Relaxed structures: Pm-3m BaNbO3(100) on Fm-3m NaF(100)

5 cells of BaNbO3(100) on 8 of NaF(100), with [02-1] along [001]; the film is strained by −0.5% and −0.5% in the plane and +0.5% along its normal. The learned potential PET-MAD placed the film on the substrate, for up to three pairs of terminations. DFT then relaxed up to 6 Å on each side of the interface, with the rest of the substrate held and the rest of the film rigid, and the same atoms of each slab alone.

The interface (15 Ba, 64 F, 64 Na, 15 Nb and 45 O atoms), relaxed in r2SCAN+rVV10:
203
Lattice="6.4288 6.4288 0 -6.4288 6.4288 0 0 0 43.2" pbc="T T F"
F -3.212 3.213 7.094
F 0.002 3.213 7.094
Na -1.607 4.819 7.13
Na 1.608 4.819 7.13
F -6.427 6.427 7.094
F -3.212 6.427 7.094
F 0.002 6.427 7.094
F 3.216 6.427 7.094
Na -4.821 8.033 7.13
Na -1.607 8.033 7.13
Na 1.608 8.033 7.13
Na 4.822 8.033 7.13
F -3.212 9.641 7.094
F 0.002 9.641 7.094
Na -1.607 11.248 7.13
Na 1.608 11.248 7.13
F -1.6 1.611 9.41
Na -3.209 3.217 9.404
Na 0.006 3.217 9.404
F -4.814 4.825 9.41
F -1.6 4.825 9.41
F 1.615 4.825 9.41
Na -6.423 6.432 9.404
Na -3.209 6.432 9.404
Na 0.006 6.432 9.404
Na 3.22 6.432 9.404
F -4.814 8.04 9.41
F -1.6 8.04 9.41
F 1.615 8.04 9.41
Na -3.209 9.646 9.404
Na 0.006 9.646 9.404
F -1.6 11.254 9.41
F 0 0 11.698
Na -1.607 1.607 11.698
Na 1.607 1.607 11.698
F -3.214 3.214 11.698
F 0 3.214 11.698
F 3.214 3.214 11.698
Na -4.822 4.822 11.698
Na -1.607 4.822 11.698
Na 1.607 4.822 11.698
Na 4.822 4.822 11.698
F -3.214 6.429 11.698
F 0 6.429 11.698
F 3.214 6.429 11.698
Na -1.607 8.036 11.698
Na 1.607 8.036 11.698
F 0 9.643 11.698
Na 0 0 13.971
F -1.607 1.607 13.971
F 1.607 1.607 13.971
Na -3.214 3.214 13.971
Na 0 3.214 13.971
Na 3.214 3.214 13.971
F -4.822 4.822 13.971
F -1.607 4.822 13.971
F 1.607 4.822 13.971
F 4.822 4.822 13.971
Na -3.214 6.429 13.971
Na 0 6.429 13.971
Na 3.214 6.429 13.971
F -1.607 8.036 13.971
F 1.607 8.036 13.971
Na 0 9.643 13.971
F 0 0 16.244
Na -1.607 1.607 16.244
Na 1.607 1.607 16.244
F -3.214 3.214 16.244
F 0 3.214 16.244
F 3.214 3.214 16.244
Na -4.822 4.822 16.244
Na -1.607 4.822 16.244
Na 1.607 4.822 16.244
Na 4.822 4.822 16.244
F -3.214 6.429 16.244
F 0 6.429 16.244
F 3.214 6.429 16.244
Na -1.607 8.036 16.244
Na 1.607 8.036 16.244
F 0 9.643 16.244
F -4.822 4.839 18.518
F 4.805 4.821 18.518
F -1.605 8.019 18.518
F 1.625 8.038 18.518
Na 0.001 9.644 18.47
F -1.616 1.62 18.579
F 1.596 1.598 18.579
Na -3.202 3.235 18.56
Na 0.001 3.214 18.598
F -1.594 4.831 18.579
F 1.617 4.809 18.579
Na -3.213 6.429 18.552
Na 0.021 6.417 18.56
Na 3.215 6.429 18.552
Na 6.409 6.441 18.56
Na -3.226 9.623 18.56
F 0.002 9.645 20.652
Na 4.785 4.807 20.773
Na -4.835 4.861 20.773
Na -1.589 7.998 20.773
Na 1.647 8.052 20.773
Na 1.558 1.585 20.927
Na -1.628 1.659 20.926
F -3.169 3.282 20.899
Na -1.554 4.844 20.927
Na 1.631 4.771 20.927
F -3.212 6.43 20.891
F 0.069 6.387 20.899
F 3.216 6.43 20.891
F 6.364 6.473 20.9
F -3.256 9.577 20.9
F 0.002 3.215 20.959
Na 0.002 9.646 22.793
F -1.52 7.994 22.945
F 1.653 8.122 22.945
F -1.648 11.169 22.945
F 1.527 11.295 22.945
Na -3.21 6.429 23.241
Na 3.216 6.429 23.241
Na 0.19 6.659 23.38
Na -2.985 9.457 23.373
Na 2.99 9.831 23.378
Na -0.185 12.633 23.374
F 1.984 4.607 23.707
F -1.388 5.196 23.707
F -5.031 7.663 23.706
F 4.451 8.25 23.706
Na 0.004 3.214 24.242
O -3.209 6.427 25.743
O 3.219 6.427 25.742
O -0.605 7.696 25.797
O 1.951 9.032 25.797
O -1.941 10.251 25.797
O 0.615 11.588 25.798
O -0.594 1.298 25.905
O 1.92 2.614 25.906
O -1.91 3.812 25.905
Nb 2.544 4.527 25.879
O 0.604 5.128 25.906
Nb -1.31 5.751 25.879
Nb -5.109 7.103 25.879
Nb 3.895 8.327 25.879
Nb 0.005 9.642 25.927
Ba -3.853 4.489 27.79
O 2.608 4.541 27.838
O -1.323 5.815 27.838
Ba 5.158 5.784 27.79
O -5.096 7.039 27.838
Ba 1.281 7.071 27.79
O 3.832 8.313 27.838
Ba -2.566 8.366 27.79
O 0.005 9.641 27.846
Ba 0.005 3.213 27.875
O -0.635 1.279 29.893
O 1.939 2.572 29.893
O -1.928 3.853 29.893
Nb 2.581 4.506 29.898
O 0.646 5.146 29.893
Nb -1.288 5.788 29.898
O -3.209 6.427 29.916
O 3.22 6.427 29.916
Nb -5.13 7.066 29.898
O -0.639 7.715 29.905
Nb 3.859 8.348 29.898
O 1.932 8.997 29.904
Nb 0.005 9.641 29.911
O -1.922 10.286 29.904
O 0.65 11.568 29.904
Ba 0.004 3.212 31.923
Ba -3.853 4.497 31.923
Ba 5.147 5.783 31.923
Ba 1.29 7.069 31.923
Ba -2.568 8.354 31.923
O 2.578 4.499 31.954
O -1.279 5.785 31.954
O -5.136 7.071 31.954
O 3.864 8.357 31.954
O 0.007 9.642 31.954
O -0.636 1.284 34.012
O 1.935 2.569 34.013
O -1.922 3.855 34.013
Nb 2.577 4.499 34.01
O 0.65 5.141 34.012
Nb -1.28 5.785 34.01
O -3.208 6.427 34.012
O 3.221 6.426 34.013
Nb -5.137 7.07 34.01
O -0.636 7.712 34.013
Nb 3.863 8.356 34.01
O 1.935 8.999 34.012
Nb 0.006 9.642 34.01
O -1.922 10.284 34.012
O 0.649 11.569 34.013
Ba 0.008 3.216 35.961
Ba -3.849 4.501 35.961
O 2.577 4.495 36.034
O -1.281 5.78 36.034
Ba 5.151 5.787 35.961
O -5.138 7.066 36.034
Ba 1.294 7.073 35.961
Ba -2.563 8.359 35.961
O 3.862 8.352 36.034
O 0.005 9.637 36.034

The strained slab of Pm-3m BaNbO3(100) alone (15 Ba, 15 Nb and 45 O atoms), relaxed in r2SCAN+rVV10:
75
Lattice="6.4288 6.4288 0 -6.4288 6.4288 0 0 0 24" pbc="T T F"
O -0.637 1.285 6.91
O 1.934 2.571 6.91
O -1.924 3.857 6.91
O 0.649 5.143 6.91
O -3.209 6.428 6.91
O 3.22 6.428 6.91
O -0.637 7.714 6.91
O 1.934 9 6.91
O -1.923 10.285 6.91
O 0.649 11.571 6.91
Nb 2.577 4.499 6.988
Nb -1.28 5.785 6.988
Nb -5.138 7.07 6.988
Nb 3.863 8.356 6.988
Nb 0.005 9.642 6.988
Ba 0.005 3.213 8.866
Ba -3.852 4.499 8.866
O 2.577 4.499 8.916
O -1.28 5.785 8.916
Ba 5.148 5.785 8.866
O -5.137 7.07 8.916
Ba 1.291 7.071 8.867
Ba -2.566 8.356 8.866
O 3.863 8.356 8.916
O 0.006 9.642 8.916
O -0.637 1.284 10.978
O 1.934 2.57 10.978
O -1.923 3.856 10.978
Nb 2.577 4.499 10.979
O 0.649 5.142 10.978
Nb -1.28 5.785 10.979
O -3.208 6.428 10.978
O 3.22 6.428 10.978
Nb -5.137 7.07 10.979
O -0.637 7.713 10.978
Nb 3.863 8.356 10.979
O 1.934 8.999 10.978
Nb 0.006 9.642 10.979
O -1.923 10.285 10.978
O 0.649 11.571 10.978
Ba 0.004 3.212 12.999
Ba -3.853 4.498 12.999
O 2.579 4.5 13.03
O -1.279 5.786 13.03
Ba 5.147 5.784 12.999
O -5.136 7.071 13.03
Ba 1.29 7.069 12.999
Ba -2.567 8.355 12.999
O 3.865 8.357 13.03
O 0.007 9.643 13.03
O -0.636 1.285 15.089
O 1.936 2.57 15.089
O -1.921 3.855 15.089
Nb 2.578 4.499 15.087
O 0.65 5.142 15.089
Nb -1.279 5.785 15.087
O -3.207 6.428 15.089
O 3.222 6.427 15.089
Nb -5.137 7.071 15.087
O -0.636 7.713 15.089
Nb 3.864 8.357 15.087
O 1.936 8.999 15.089
Nb 0.006 9.642 15.087
O -1.921 10.285 15.089
O 0.65 11.57 15.089
Ba 0.009 3.216 17.037
Ba -3.848 4.502 17.037
Ba 5.152 5.788 17.037
Ba 1.295 7.073 17.037
Ba -2.563 8.359 17.037
O 2.577 4.495 17.11
O -1.28 5.781 17.11
O -5.137 7.066 17.11
O 3.863 8.352 17.11
O 0.006 9.638 17.11

The interface (15 Ba, 64 F, 64 Na, 15 Nb and 45 O atoms), relaxed in r2SCAN+rVV10:
203
Lattice="6.4288 6.4288 0 -6.4288 6.4288 0 0 0 43.2" pbc="T T F"
F -3.212 3.213 7.055
F 0.002 3.213 7.055
Na -1.607 4.819 7.091
Na 1.608 4.819 7.091
F -6.427 6.427 7.055
F -3.212 6.427 7.055
F 0.002 6.427 7.055
F 3.216 6.427 7.055
Na -4.821 8.033 7.091
Na -1.607 8.033 7.091
Na 1.608 8.033 7.091
Na 4.822 8.033 7.091
F -3.212 9.641 7.055
F 0.002 9.641 7.055
Na -1.607 11.248 7.091
Na 1.608 11.248 7.091
F -1.6 1.611 9.371
Na -3.209 3.217 9.366
Na 0.006 3.217 9.366
F -4.814 4.825 9.371
F -1.6 4.825 9.371
F 1.615 4.825 9.371
Na -6.423 6.432 9.366
Na -3.209 6.432 9.366
Na 0.006 6.432 9.366
Na 3.22 6.432 9.366
F -4.814 8.04 9.371
F -1.6 8.04 9.371
F 1.615 8.04 9.371
Na -3.209 9.646 9.366
Na 0.006 9.646 9.366
F -1.6 11.254 9.371
F 0 0 11.66
Na -1.607 1.607 11.66
Na 1.607 1.607 11.66
F -3.214 3.214 11.66
F 0 3.214 11.66
F 3.214 3.214 11.66
Na -4.822 4.822 11.66
Na -1.607 4.822 11.66
Na 1.607 4.822 11.66
Na 4.822 4.822 11.66
F -3.214 6.429 11.66
F 0 6.429 11.66
F 3.214 6.429 11.66
Na -1.607 8.036 11.66
Na 1.607 8.036 11.66
F 0 9.643 11.66
Na 0 0 13.933
F -1.607 1.607 13.933
F 1.607 1.607 13.933
Na -3.214 3.214 13.933
Na 0 3.214 13.933
Na 3.214 3.214 13.933
F -4.822 4.822 13.933
F -1.607 4.822 13.933
F 1.607 4.822 13.933
F 4.822 4.822 13.933
Na -3.214 6.429 13.933
Na 0 6.429 13.933
Na 3.214 6.429 13.933
F -1.607 8.036 13.933
F 1.607 8.036 13.933
Na 0 9.643 13.933
F 0 0 16.206
Na -1.607 1.607 16.206
Na 1.607 1.607 16.206
F -3.214 3.214 16.206
F 0 3.214 16.206
F 3.214 3.214 16.206
Na -4.822 4.822 16.206
Na -1.607 4.822 16.206
Na 1.607 4.822 16.206
Na 4.822 4.822 16.206
F -3.214 6.429 16.206
F 0 6.429 16.206
F 3.214 6.429 16.206
Na -1.607 8.036 16.206
Na 1.607 8.036 16.206
F 0 9.643 16.206
Na -0.019 3.205 18.487
Na 3.202 3.233 18.464
F -4.807 4.818 18.526
F -1.605 4.818 18.52
F 1.577 4.834 18.512
F 4.812 4.828 18.515
Na -3.198 6.427 18.479
Na -0.012 6.448 18.529
Na 3.19 6.43 18.538
F -4.827 8.029 18.451
F 4.806 8.018 18.531
F -1.603 8.06 18.506
Na 3.217 9.633 18.544
Na 0.008 9.661 18.535
Na -0.007 12.843 18.492
F 1.598 8.045 18.564
F 3.169 3.252 20.7
F -3.168 6.439 20.741
Na -4.826 8.013 20.66
F -0.035 3.171 20.762
Na -4.761 4.805 20.842
Na -1.599 4.803 20.836
Na 4.789 4.84 20.824
Na 1.524 4.855 20.807
Na -1.591 8.118 20.788
F 0.002 12.823 20.777
F -3.189 3.191 20.914
F 3.148 6.413 20.901
F -0.045 6.478 20.888
Na 4.771 7.974 20.856
Na 1.596 8.065 20.946
F 0.018 9.705 20.899
F -4.786 7.981 22.844
Na 3.064 3.268 22.867
Na -3.098 6.53 22.937
Na -0.014 3.04 22.975
Na -6.34 6.363 22.996
F 1.39 4.747 23.137
F 4.719 4.84 23.145
F -1.684 8.262 23.096
F -1.553 4.807 23.174
F -4.638 4.909 23.219
Na -0.167 6.556 23.247
F 4.863 7.856 23.243
F 1.547 8.086 23.322
Na 0.004 9.852 23.329
Na -3.067 3.167 23.447
Na 3.025 6.284 23.4
O -2.585 3.086 25.85
O 2.654 5.722 25.845
O 0.046 10.729 25.845
O 1.29 1.814 25.865
Ba 0.051 4.403 25.933
O -1.184 6.905 25.851
Ba -2.474 9.493 25.94
Ba -3.864 5.605 25.954
Ba 5.162 6.98 25.961
Ba 1.34 8.211 26.033
Nb 1.328 1.802 27.86
O -0.603 2.453 27.879
Nb -2.53 3.09 27.896
O 1.983 3.727 27.858
O -1.891 5.009 27.879
O 4.544 5.004 27.876
Nb 2.625 5.65 27.884
O -5.75 6.295 27.866
O 0.688 6.281 27.899
Nb -1.247 6.927 27.88
O -3.173 7.578 27.852
O 3.268 7.583 27.913
O -0.613 8.863 27.898
O 1.969 10.161 27.909
Nb 0.035 10.794 27.889
O 1.331 1.798 29.926
O -2.525 3.088 29.935
O 2.618 5.644 29.931
O -1.253 6.935 29.93
O 0.036 10.801 29.932
Ba 0.046 4.366 29.999
Ba -3.82 5.658 30.001
Ba 5.189 6.941 30.002
Ba 1.325 8.221 30.008
Ba -2.533 9.506 30
Nb 1.327 1.796 31.988
O -0.602 2.438 31.993
Nb -2.53 3.082 31.988
O 1.971 3.724 31.994
O -1.886 5.009 31.994
O 4.541 5.01 31.993
Nb 2.613 5.653 31.988
O -5.744 6.295 31.994
O 0.684 6.295 31.993
Nb -1.244 6.939 31.988
O -3.173 7.581 31.993
O 3.257 7.581 31.994
O -0.601 8.867 31.994
O 1.97 10.153 31.993
Nb 0.041 10.796 31.988
O 1.327 1.794 34.056
O -2.531 3.079 34.056
Ba 0.037 4.367 34.092
Ba -3.82 5.653 34.092
O 2.612 5.651 34.056
O -1.245 6.937 34.056
Ba 5.18 6.938 34.092
Ba 1.323 8.224 34.092
Ba -2.535 9.51 34.092
O 0.041 10.794 34.056
Nb 1.323 1.799 35.999
Nb -2.534 3.085 35.999
Nb 2.609 5.656 35.999
Nb -1.249 6.942 35.999
Nb 0.037 10.799 35.999
O -0.605 2.439 36.069
O 1.967 3.722 36.071
O -1.891 5.008 36.071
O 4.538 5.011 36.069
O -5.748 6.294 36.071
O 0.681 6.297 36.069
O -3.177 7.582 36.069
O 3.252 7.58 36.071
O -0.605 8.865 36.071
O 1.966 10.154 36.069

The strained slab of Pm-3m BaNbO3(100) alone (15 Ba, 15 Nb and 45 O atoms), relaxed in r2SCAN+rVV10:
75
Lattice="6.4288 6.4288 0 -6.4288 6.4288 0 0 0 24" pbc="T T F"
O 1.31 1.805 6.939
O -2.548 3.091 6.939
Ba 0.025 4.38 6.936
Ba -3.833 5.666 6.936
O 2.595 5.663 6.939
O -1.261 6.949 6.939
Ba 5.168 6.952 6.936
Ba 1.311 8.237 6.935
Ba -2.547 9.523 6.936
O 0.024 10.806 6.939
Nb 1.31 1.807 8.914
O -0.619 2.45 8.918
Nb -2.547 3.093 8.914
O 1.953 3.736 8.918
O -1.904 5.021 8.918
O 4.524 5.021 8.918
Nb 2.596 5.664 8.914
O -5.762 6.307 8.918
O 0.667 6.307 8.919
Nb -1.261 6.95 8.914
O -3.19 7.593 8.918
O 3.239 7.593 8.919
O -0.619 8.879 8.918
O 1.953 10.165 8.918
Nb 0.024 10.807 8.914
O 1.31 1.807 10.963
O -2.547 3.093 10.963
Ba 0.024 4.378 11.034
Ba -3.833 5.664 11.034
O 2.596 5.664 10.963
Ba 5.168 6.95 11.034
O -1.262 6.95 10.963
Ba 1.31 8.236 11.034
Ba -2.547 9.521 11.034
O 0.024 10.807 10.963
Nb 1.31 1.807 13.025
O -0.619 2.449 13.031
Nb -2.547 3.093 13.025
O 1.954 3.735 13.032
O -1.903 5.021 13.032
O 4.524 5.021 13.031
Nb 2.596 5.665 13.025
O -5.76 6.307 13.032
O 0.667 6.307 13.031
Nb -1.261 6.95 13.025
O -3.19 7.592 13.031
O 3.24 7.592 13.032
O -0.617 8.878 13.032
O 1.953 10.164 13.031
Nb 0.024 10.807 13.025
O 1.31 1.805 15.094
O -2.547 3.091 15.094
Ba 0.02 4.378 15.129
Ba -3.837 5.664 15.129
O 2.595 5.662 15.094
O -1.262 6.948 15.094
Ba 5.163 6.95 15.129
Ba 1.306 8.236 15.129
Ba -2.552 9.521 15.129
O 0.024 10.806 15.094
Nb 1.306 1.81 17.037
Nb -2.551 3.096 17.037
Nb 2.592 5.668 17.037
Nb -1.266 6.953 17.037
Nb 0.02 10.811 17.037
O -0.622 2.451 17.107
O 1.95 3.734 17.109
O -1.908 5.019 17.109
O 4.521 5.022 17.107
O -5.765 6.305 17.109
O 0.664 6.308 17.107
O -3.194 7.594 17.107
O 3.236 7.591 17.109
O -0.622 8.877 17.109
O 1.949 10.165 17.107
